Relaxed structures from a DFT study of a free-standing 4 nm thick (110) film of RhAl (Pm-3m); 19 atomic layers

They can include metastable forms, forms that only their symmetry keeps from distorting, and reference structures, such as a clean host or a free molecule. Many lattices were held, and may come from another functional.

A film (19 Al and 19 Rh atoms), relaxed in PBEsol:
38
Lattice="2.9774 0 0 0 4.2107 0 0 0 52.9" pbc="T T F"
Al 1.489 2.105 7.414
Rh 0 0 7.605
Al 1.489 0 9.582
Rh 0 2.105 9.659
Rh 0 0 11.73
Al 1.489 2.105 11.702
Al 1.489 0 13.807
Rh 0 2.105 13.829
Rh 0 0 15.923
Al 1.489 2.105 15.92
Al 1.489 0 18.027
Rh 0 2.105 18.027
Rh 0 0 20.134
Al 1.489 2.105 20.132
Al 1.489 0 22.239
Rh 0 2.105 22.239
Rh 0 0 24.343
Al 1.489 2.105 24.345
Al 1.489 0 26.45
Rh 0 2.105 26.45
Rh 0 0 28.557
Al 1.489 2.105 28.555
Al 1.489 0 30.661
Rh 0 2.105 30.661
Rh 0 0 32.766
Al 1.489 2.105 32.768
Al 1.489 0 34.873
Rh 0 2.105 34.873
Rh 0 0 36.977
Al 1.489 2.105 36.98
Al 1.489 0 39.093
Rh 0 2.105 39.071
Rh 0 0 41.17
Al 1.489 2.105 41.198
Rh 0 2.105 43.241
Al 1.489 0 43.318
Rh 0 0 45.295
Al 1.489 2.105 45.486

A film (19 Al and 19 Rh atoms), relaxed in r2SCAN:
38
Lattice="2.9774 0 0 0 4.2107 0 0 0 52.9" pbc="T T F"
Al 1.489 2.105 7.419
Rh 0 0 7.596
Al 1.489 0 9.577
Rh 0 2.105 9.657
Rh 0 0 11.732
Al 1.489 2.105 11.703
Al 1.489 0 13.81
Rh 0 2.105 13.83
Rh 0 0 15.926
Al 1.489 2.105 15.92
Al 1.489 0 18.026
Rh 0 2.105 18.028
Rh 0 0 20.134
Al 1.489 2.105 20.131
Al 1.489 0 22.237
Rh 0 2.105 22.239
Rh 0 0 24.344
Al 1.489 2.105 24.344
Al 1.489 0 26.45
Rh 0 2.105 26.45
Rh 0 0 28.556
Al 1.489 2.105 28.556
Al 1.489 0 30.663
Rh 0 2.105 30.661
Rh 0 0 32.766
Al 1.489 2.105 32.769
Al 1.489 0 34.874
Rh 0 2.105 34.872
Rh 0 0 36.974
Al 1.489 2.105 36.98
Al 1.489 0 39.09
Rh 0 2.105 39.07
Rh 0 0 41.168
Al 1.489 2.105 41.197
Rh 0 2.105 43.243
Al 1.489 0 43.323
Rh 0 0 45.304
Al 1.489 2.105 45.481
